Relaxed structures: amorphous Ti54Nb26Bi20 oxide

A learned potential made each cell by melting and quenching, and DFT then relaxed it at 0 K.

A cell of the glass, with its volume free (Bi7Nb9O69Ti18), relaxed in r2SCAN+rVV10:
103
Lattice="11.017 0 0 0 11.017 0 0 0 11.017" pbc="T T T"
Ti 6.374 0.343 0.028
O 8.183 0.335 0.018
O 10.324 1.835 0.102
O 4.426 3.617 0.268
O 8.375 8.152 0.452
O 4.387 0.364 0.592
O 5.238 7.762 0.632
Bi 0.697 3.295 0.8
Ti 4.486 9.322 0.785
Bi 6.147 5.81 1.026
Nb 10.028 0.151 1.119
Ti 1.884 7.957 1.209
O 2.262 2.018 1.317
Nb 4.113 2.18 1.291
O 0.554 10.253 1.294
O 8.389 5.331 1.409
O 2.251 6.238 1.524
O 6.289 9.967 1.533
O 6.295 1.467 1.77
Ti 7.841 8.753 2
Bi 8.241 3.065 2.08
O 10.716 5.751 2.11
O 3.41 8.89 2.267
O 8.68 10.456 2.331
O 10.308 1.573 2.627
O 6.48 4.042 2.608
O 7.143 7.076 2.764
O 1.119 8.139 2.907
O 4.193 2.951 3.049
Ti 6.706 0.174 3.144
Ti 9.169 6.08 3.08
O 9.368 8.052 3.102
Ti 1.275 5.93 3.189
O 1.613 4.229 3.722
O 9.077 4.227 3.824
O 6.76 9.365 3.804
O 7.947 1.417 3.907
O 5.245 5.918 3.888
Nb 5.278 4.086 4.097
Ti 2.828 8.643 4.075
Ti 10.822 8.33 4.308
Ti 10.001 1.406 4.442
O 2.63 6.692 4.371
O 10.901 6.493 4.454
O 5.668 0.733 4.589
Nb 6.443 7.63 4.635
O 3.316 10.346 4.606
O 4.567 8.129 4.817
O 10.032 10.603 4.782
O 8.202 6.224 5.011
O 3.222 1.874 5.146
O 0.5 2.131 5.115
Nb 2.058 3.193 5.316
O 6.692 3.637 5.28
O 1.352 8.791 5.276
O 3.815 4.435 5.434
Ti 8.595 4.388 5.72
Ti 3.988 6.324 5.69
O 8.978 2.439 5.785
Nb 7.047 1.658 5.886
O 9.914 8.209 6.032
O 7.542 8.518 5.952
Nb 3.999 0.173 6.102
Ti 9.047 9.92 6.201
O 5.746 6.602 6.336
O 7.563 0.014 6.479
O 10.211 4.643 6.62
O 5.243 1.593 6.849
Ti 8.49 7.129 6.967
O 4.824 9.798 7.131
O 2.567 0.516 7.237
O 1.894 3.644 7.199
O 2.996 6.389 7.17
Bi 0.816 7.245 7.187
O 7.824 5.4 7.323
O 7.31 2.546 7.629
O 9.8 10.474 7.64
O 0.102 2.032 8.176
Nb 10.951 4.021 8.305
O 9.729 7.135 8.316
O 7.24 7.869 8.253
Ti 5.61 2.598 8.442
O 5.37 4.454 8.368
Ti 6.338 6.027 8.421
O 1.26 8.955 8.391
Ti 5.64 8.798 8.491
Ti 2.019 1.662 8.611
O 3.679 2.506 8.781
O 0.895 5.607 8.805
Bi 3.077 4.756 8.945
O 4.916 7.208 8.906
Bi 9.286 1.071 9.037
O 9.647 4.111 9.539
O 1.854 0.405 9.847
O 1.458 3.342 9.806
O 6.194 1.794 9.938
O 5.718 9.889 9.946
O 7.221 5.856 10.047
Nb 1.062 9.66 10.046
O 10.326 10.466 10.171
Bi 9.407 6.44 10.487
O 2.82 9.024 10.848
O 0.519 7.97 10.974

A cell of the glass, with its volume free (Bi6Nb8O65Ti18), relaxed in r2SCAN+rVV10:
97
Lattice="10.7569 0 0 0 10.7569 0 0 0 10.7569" pbc="T T T"
O 7.402 8.637 0.14
O 2.9 0.682 0.155
Ti 4.181 4.376 0.276
Bi 9.679 1.619 0.411
Ti 1.304 4.828 0.424
Bi 9.383 6.738 0.799
O 5.458 10.153 0.85
O 9.943 8.966 0.999
O 0.671 2.963 1.098
Ti 0.946 9.486 1.113
O 4.379 2.665 1.206
O 2.509 8.382 1.335
O 8.021 0.254 1.358
Bi 5.617 8.028 1.416
Nb 2.499 2.081 1.476
O 5.192 5.214 1.518
Ti 5.49 1.14 1.566
O 0.885 0.439 1.718
O 10.729 5.149 1.775
O 6.76 2.638 2.017
O 2.56 4.244 1.974
O 9.329 2.562 2.399
Ti 8.59 9.435 2.451
O 3.845 0.805 2.589
Ti 6.076 4.239 2.806
O 9.191 7.486 2.904
O 7.007 8.849 2.859
Ti 0.16 3.568 2.982
O 7.064 5.871 3.077
O 0.828 9.004 3.105
O 1.701 2.232 3.248
O 6.191 0.667 3.336
O 2.687 6.565 3.258
O 4.382 8.827 3.347
Nb 7.87 1.708 3.475
Nb 2.473 8.349 3.641
O 9.04 0.022 3.691
O 4.624 3.879 3.765
Ti 3.029 4.862 3.874
Bi 0.619 0.505 4.149
Ti 4.494 10.53 4.058
O 7.425 3.52 4.174
O 9.791 4.92 4.214
Nb 8.487 6.214 4.257
O 1.403 4.321 4.514
O 10.315 2.461 4.6
O 2.771 10.262 4.584
O 7.474 1.566 5.442
O 8.784 7.749 5.426
O 3.718 5.642 5.474
O 1.903 7.991 5.524
O 7.503 5.441 5.82
O 5.345 10.512 5.78
Ti 0.053 3.927 5.891
Nb 7.324 3.549 6.21
O 5.418 3.544 6.425
O 0.414 10.359 6.645
O 9.174 3.377 6.713
O 8.291 10.233 6.748
Ti 6.708 0.413 6.788
O 0.195 5.498 6.874
O 0.911 2.716 6.99
Ti 4.403 4.96 6.951
Ti 8.768 8.501 7.008
Nb 1.385 8.755 7.125
Bi 9.961 1.223 7.613
O 7.037 1.93 7.819
O 10.401 8.112 7.797
Bi 4.858 8.516 7.754
O 2.835 9.757 7.835
O 2.957 4.414 7.875
O 5.324 6.252 7.922
O 7.297 7.914 7.892
O 7.27 4.337 8.157
O 3.141 1.653 8.376
O 1.918 7.265 8.374
O 6.081 10.207 8.483
Ti 2.016 3.07 8.556
Ti 0.219 6.126 8.553
Nb 7.225 6.11 8.755
O 9.16 6.222 9.003
O 0.736 1.318 9.241
Ti 2.303 0.302 9.281
O 8.696 0.111 9.439
O 0.635 4.454 9.386
Ti 6.846 2.888 9.455
O 5.32 3.916 9.752
O 4.198 8.204 9.782
O 1.415 9.361 10.029
Nb 7.092 10.348 10.209
O 8.414 3.127 10.251
Ti 2.529 7.656 10.277
O 2.561 3.32 10.448
O 6.243 1.395 10.457
O 6.863 6.184 10.473
O 0.64 6.683 10.584
O 2.969 5.854 10.697

A cell of the glass, with its volume free (Bi7Nb9O69Ti18), relaxed in r2SCAN+rVV10:
103
Lattice="11.005 0 0 0 11.005 0 0 0 11.005" pbc="T T T"
O 0.244 0.9 0.017
O 0.842 3.629 0.141
O 2.882 0.154 0.293
O 3.467 3.191 0.282
Ti 1.823 2.017 0.376
O 6.478 2.574 0.493
Nb 8.283 3.394 0.935
Ti 0.037 5.363 0.943
Nb 2.948 6.798 0.859
O 7.383 9.428 1.057
O 4.89 10.028 1.246
Bi 9.569 10.986 1.162
O 0.125 9.424 1.285
O 4.461 6.258 1.549
O 7.268 4.803 1.583
O 1.661 5.491 1.576
Bi 4.868 3.535 1.929
O 10.092 4.012 2.018
O 2.213 1.622 2.121
Ti 3.638 0.19 2.198
O 10.349 6.678 2.221
O 8.463 2.13 2.315
O 2.069 7.838 2.433
O 4.855 1.417 2.538
Nb 6.219 9.484 2.662
O 10.588 1.04 2.802
Ti 0.036 8.248 2.759
O 6.363 7.781 3.059
O 2.062 10.298 3.051
Bi 7.842 5.994 3.366
O 9.531 9.1 3.435
Nb 10.024 2.801 3.53
O 4.402 9.759 3.587
Ti 1.259 0.812 3.659
O 3.429 3.903 3.84
O 7.256 10.423 3.923
O 5.924 5.123 3.956
O 0.832 2.795 4.121
O 8.667 4.034 4.132
Nb 2.853 8.601 4.054
O 2.912 1.246 4.531
O 3.736 7.012 4.478
O 0.917 8.33 4.525
Nb 4.366 5.236 4.907
Ti 8.567 9.509 5.003
O 0.281 10.973 5.049
O 9.619 2.262 5.526
Nb 2.664 2.789 5.553
O 8.327 5.894 5.659
O 7.312 8.331 5.741
O 2.403 4.799 5.949
O 9.843 8.262 5.941
O 2.746 9.237 5.909
O 4.548 3.365 5.954
O 10.643 4.872 6.016
Bi 5.638 1.35 6.077
Ti 8.904 4.028 6.072
O 7.086 3.712 6.359
Ti 0.697 8.85 6.435
O 8.902 10.679 6.402
Ti 10.813 1.02 6.459
O 1.105 2.294 6.649
O 5.035 5.768 6.628
Ti 8.57 7.206 6.807
O 3.551 1.397 6.912
Ti 1.015 5.463 6.924
O 5.099 10.324 6.854
O 1.268 7.307 7.104
Ti 3.092 10.634 7.199
O 1.227 10.587 7.28
Bi 5.735 8.354 7.449
Ti 5.953 4.419 7.593
O 6.187 2.083 7.979
O 9.135 3.963 8.001
O 7.112 6.066 7.968
O 10.126 0.832 8.228
O 9.698 6.477 8.215
O 7.828 8.677 8.182
O 10.566 9.005 8.241
Ti 9.075 10.312 8.296
O 4.309 3.979 8.533
O 1.228 4.556 8.511
O 3.295 9.982 8.88
Ti 8.307 5.182 9.151
O 7.638 0.02 9.301
Bi 10.692 2.806 9.333
O 6.911 4.007 9.386
O 2.054 2.171 9.461
Nb 2.844 4.008 9.566
Ti 10.031 7.671 9.583
Nb 6.765 1.726 9.729
O 5.726 8.869 9.773
O 5.264 0.661 10.111
O 2.976 5.772 10.23
O 9.339 9.462 10.207
O 8.291 7.127 10.316
Ti 7.534 8.806 10.33
Bi 1.342 9.863 10.394
Ti 4.422 10.079 10.419
O 8.669 2.089 10.452
O 0.222 6.869 10.634
O 9.391 4.636 10.679
O 3.05 8.534 10.991

A cell of the glass, with its volume free (Bi7Nb9O69Ti18), relaxed in r2SCAN+rVV10:
103
Lattice="11.0902 0 0 0 11.0902 0 0 0 11.0902" pbc="T T T"
O 1.856 1.914 0.119
Ti 4.653 9.223 0.071
Bi 7.369 6.407 0.399
O 8.913 1.06 0.891
O 1.361 5.693 0.938
Ti 3.536 1.855 1.103
O 7.017 4.465 1.147
O 6.293 9.27 1.078
Nb 7.324 2.477 1.191
O 5.339 2.585 1.441
Bi 0.769 3.628 1.388
Bi 2.125 7.676 1.816
O 2.924 3.446 1.981
Bi 4.688 4.691 1.962
O 3.42 0.522 2.189
O 3.927 9.202 2.204
O 10.109 4.961 2.376
O 8.383 7.212 2.378
Bi 8.732 10.53 2.477
O 8.502 2.928 2.588
O 7.001 0.751 2.702
O 0.139 7.796 2.654
Ti 5.724 9.039 2.773
O 3.087 6.263 3.101
Nb 9.958 6.659 3.231
O 5.812 7.339 3.346
O 1.506 0.398 3.846
O 7.374 9.294 3.846
Nb 3.221 10.5 3.779
Ti 9.508 3.777 3.913
O 11 2.74 4.009
O 9.744 0.303 4.145
O 2.103 8.928 4.069
O 5.163 10.301 4.088
O 6.028 2.9 4.177
O 7.67 5.512 4.249
Ti 5.964 1.041 4.253
O 4.082 1.262 4.597
Nb 7.418 7.505 4.552
O 10.357 5.371 4.795
O 9.265 7.664 4.808
Nb 0.163 1.068 4.918
O 5.082 5.246 4.868
Ti 3.538 6.14 4.868
O 8.427 3.306 5.298
Nb 6.711 4.24 5.29
O 2.388 4.957 5.565
O 6.852 0.823 5.803
O 3.188 10.377 5.828
O 3.562 7.678 5.861
Ti 1.833 8.82 5.96
O 1.727 1.952 6.066
O 0.719 7.4 6.148
O 0.591 10.336 6.161
Ti 3.375 1.264 6.326
O 6.697 7.497 6.292
Ti 10.705 5.96 6.568
O 10.281 1.401 6.704
O 3.952 2.953 6.716
Ti 2.358 3.809 6.97
O 0.349 4.338 7.032
O 8.981 10.339 7.039
Ti 8.168 0.89 7.078
O 8.88 5.972 7.084
O 6.548 4.618 7.168
Bi 4.723 8.873 7.374
Ti 10.64 10.743 7.653
O 8.235 2.687 7.794
Ti 7.308 6.382 7.815
O 2.567 8.804 7.917
O 3.828 0.675 8.149
O 3.022 4.944 8.315
O 5.123 6.936 8.42
Bi 10.521 2.963 8.527
O 10.743 9.024 8.467
O 7.16 0.375 8.565
O 1.686 2.526 8.575
O 10.927 6.36 8.601
Ti 7.064 3.536 8.896
O 7.976 7.812 8.889
O 9.771 0.78 9.095
O 5.586 2.594 9.061
O 1.19 10.907 9.065
Ti 5.432 0.75 9.374
Ti 2.368 1.155 9.52
O 7.253 5.346 9.468
Ti 1.611 9.041 9.522
O 5.196 9.816 9.531
Nb 3.831 6.071 9.556
Nb 9.514 8.399 9.759
O 2.151 6.954 9.867
Ti 8.34 0.566 10.289
O 8.016 2.786 10.428
O 11.067 4.262 10.439
Nb 0.305 6.14 10.357
O 4.019 0.956 10.611
O 0.264 8.238 10.73
O 8.791 9.817 10.668
O 2.752 9.531 10.773
O 4.315 4.862 10.871
O 9.491 6.71 10.897
O 6.576 0.821 10.965
O 4.536 7.472 11.034

A cell of the glass, with its volume free (Bi6Nb8O65Ti18), relaxed in r2SCAN+rVV10:
97
Lattice="10.9228 0 0 0 10.9228 0 0 0 10.9228" pbc="T T T"
O 1.626 1.827 0.228
O 9.434 5.41 0.295
Ti 5.818 6.675 0.305
Ti 0.235 8.651 0.299
O 6.81 4.95 0.37
O 7.732 7.433 0.413
O 4.403 7.826 0.384
O 1.684 4.679 0.544
Nb 2.777 6.264 0.628
O 4.435 5.233 0.686
O 4.018 10.77 0.687
O 10.047 0.799 0.974
O 1.494 7.641 1.148
O 9.809 9.066 1.392
O 3.536 2.652 1.547
O 10.718 3.377 1.632
Ti 8.172 5.925 1.757
Bi 5.477 3.67 1.868
Nb 1.699 3.052 2.144
O 6.384 6.757 2.201
Bi 3.554 9.166 2.199
O 8.078 4.171 2.531
O 1.008 10.189 2.529
Nb 10.104 10.58 2.532
O 3.501 6.772 2.574
Ti 9.485 3.125 2.997
O 8.742 7.04 2.97
O 2.152 4.496 3.112
O 5.62 9.462 3.102
Ti 7.212 8.25 3.203
O 9.092 1.398 3.343
O 1.371 1.816 3.455
O 8.422 9.776 3.467
O 4.791 4.572 3.711
O 3.244 10.673 3.778
O 4.895 1.872 4.049
Ti 3.292 5.794 4.011
Ti 1.554 0.11 4.439
O 10.295 3.96 4.36
O 1.664 6.751 4.419
O 10.583 10.785 4.503
O 6.947 7.817 4.87
Bi 5.165 10.787 4.891
Ti 8.638 0.09 5.025
O 7.09 0.847 5.048
Ti 4.84 3.252 5.139
O 4.205 6.823 5.338
O 10.053 7.747 5.377
O 3.038 3.957 5.519
O 1.651 9.371 5.548
O 6.519 3.76 5.707
Nb 0.968 7.614 5.827
O 8.778 5.52 5.983
Ti 8.393 7.381 5.994
O 2.162 0.899 6.082
Ti 10.336 4.387 6.104
O 8.213 9.548 6.238
O 0.454 2.86 6.606
O 0.644 5.618 6.645
O 9.384 0.729 6.736
O 4.398 2.271 6.811
Ti 2.424 2.807 6.767
O 6.623 6.27 6.91
Ti 7.434 4.535 7.006
Nb 4.885 6.979 7.05
O 9.065 3.415 7.262
O 2.107 7.46 7.373
O 4.876 8.822 7.588
O 10.833 9.394 7.675
Bi 1.956 10.319 7.735
Ti 10.211 1.975 7.839
O 8.796 7.694 7.769
O 3.987 5.711 7.945
Nb 9.105 9.929 7.916
O 2.358 3.827 8.215
Ti 1.983 5.715 8.209
O 6.275 0.473 8.318
O 6.504 3.398 8.337
Ti 5.274 1.891 8.449
O 0.911 1.164 8.477
O 8.224 5.296 8.888
O 3.591 0.94 8.998
O 9.49 0.545 9.147
O 0.423 5.361 9.224
O 6.253 7.192 9.434
O 7.925 9.263 9.354
Bi 5.753 9.467 9.442
Nb 8.465 7.079 9.601
O 10.294 2.862 9.746
O 2.54 6.631 9.8
O 10.203 7.734 9.989
Bi 7.811 3.525 10.059
Ti 0.082 0.909 10.361
O 5.179 2.328 10.398
O 0.898 10.145 10.353
Ti 10.898 4.428 10.629
Nb 3.524 1.403 10.846

A cell of the glass, with its volume free (Bi7Nb9O69Ti18), relaxed in r2SCAN+rVV10:
103
Lattice="11.0485 0 0 0 11.0485 0 0 0 11.0485" pbc="T T T"
O 5.645 9.376 0.472
Nb 3.034 3.133 0.64
Ti 1.78 6.456 0.559
O 4.917 6.579 0.749
Ti 1.98 0.234 0.78
O 7.63 7.754 0.903
O 2.039 8.157 0.963
O 10.21 8.706 1.013
O 9.32 2.33 1.239
O 8.699 5.123 1.224
O 0.076 6.023 1.209
Ti 9.28 7.115 1.179
Nb 10.47 4.101 1.429
O 8.534 10.644 1.444
O 0.077 0.085 1.471
O 6.71 1.432 1.558
O 2.599 1.589 1.946
O 1.172 3.726 2.003
O 2.656 5.877 2.149
O 4.244 3.561 2.176
Bi 6.471 10.319 2.281
O 2.409 10.392 2.45
Ti 4.534 6.378 2.568
Ti 8.435 2.28 2.826
O 7.085 3.622 2.767
Ti 9.93 10.547 2.765
Ti 5.588 2.534 3.045
O 8.917 6.85 2.991
O 4.253 8.036 3.012
O 4.756 0.798 3.16
Bi 2.094 8.421 3.222
O 9.58 3.814 3.288
Ti 7.968 5.354 3.267
O 6.246 6.024 3.365
Ti 2.39 4.434 3.575
O 9.701 1.087 3.744
O 10.76 9.306 3.739
Nb 2.966 0.761 3.832
O 7.195 1.289 3.913
O 2.514 2.621 4.244
O 3.772 5.429 4.216
O 8.344 9.902 4.324
O 1.022 4.925 4.58
O 3.155 9.848 4.722
O 1.185 0.442 4.801
O 5.306 3.015 4.811
Bi 11.042 2.764 5.051
O 10.185 7.041 5.109
O 7.836 5.011 5.163
Ti 8.217 0.572 5.36
Nb 9.614 8.817 5.452
Bi 5.588 5.226 5.596
O 4.031 0.817 5.752
O 8.817 2.349 5.893
Ti 0.093 5.978 6.207
O 5.694 8.986 6.227
O 0.267 9.013 6.341
O 9.667 10.791 6.267
Ti 5.431 1.854 6.41
O 10.27 4.358 6.366
Nb 4.031 9.798 6.429
O 6.768 0.643 6.473
Nb 0.679 10.911 6.495
Ti 8.407 3.973 6.64
O 1.845 6.086 6.847
O 8.428 8.33 6.92
O 6.492 3.534 7.009
O 0.274 1.665 7.055
O 3.197 8.362 7.17
O 6.525 6.384 7.322
O 2.104 10.626 7.612
O 10.407 6.613 7.744
Ti 6.465 8.048 7.708
O 4.101 5.017 8.04
O 4.776 2.004 8.143
O 4.559 10.44 8.319
O 8.608 4.418 8.414
O 1.372 3.866 8.49
Nb 2.352 5.41 8.481
Ti 9.294 7.698 8.69
Bi 5.71 3.951 9.105
O 5.033 7.914 9.143
Bi 0.121 2.341 9.269
O 7.505 8.212 9.281
Bi 2.918 9.052 9.276
O 10.188 9.13 9.256
Ti 4.78 0.727 9.583
O 1.944 6.872 9.684
O 6.497 0.625 10.025
O 9.301 0.635 10.152
Ti 8.477 4.919 10.2
O 6.869 5.723 10.165
O 9.392 6.601 10.234
O 0.96 10.586 10.288
O 7.616 3.107 10.422
O 4.395 2.479 10.629
O 10.391 3.972 10.603
O 1.653 2.012 10.832
O 2.654 4.734 10.787
Nb 6.072 7.711 10.795
Nb 10.257 10.195 10.844
O 3.495 10.992 10.769
Ti 7.81 1.457 11.031
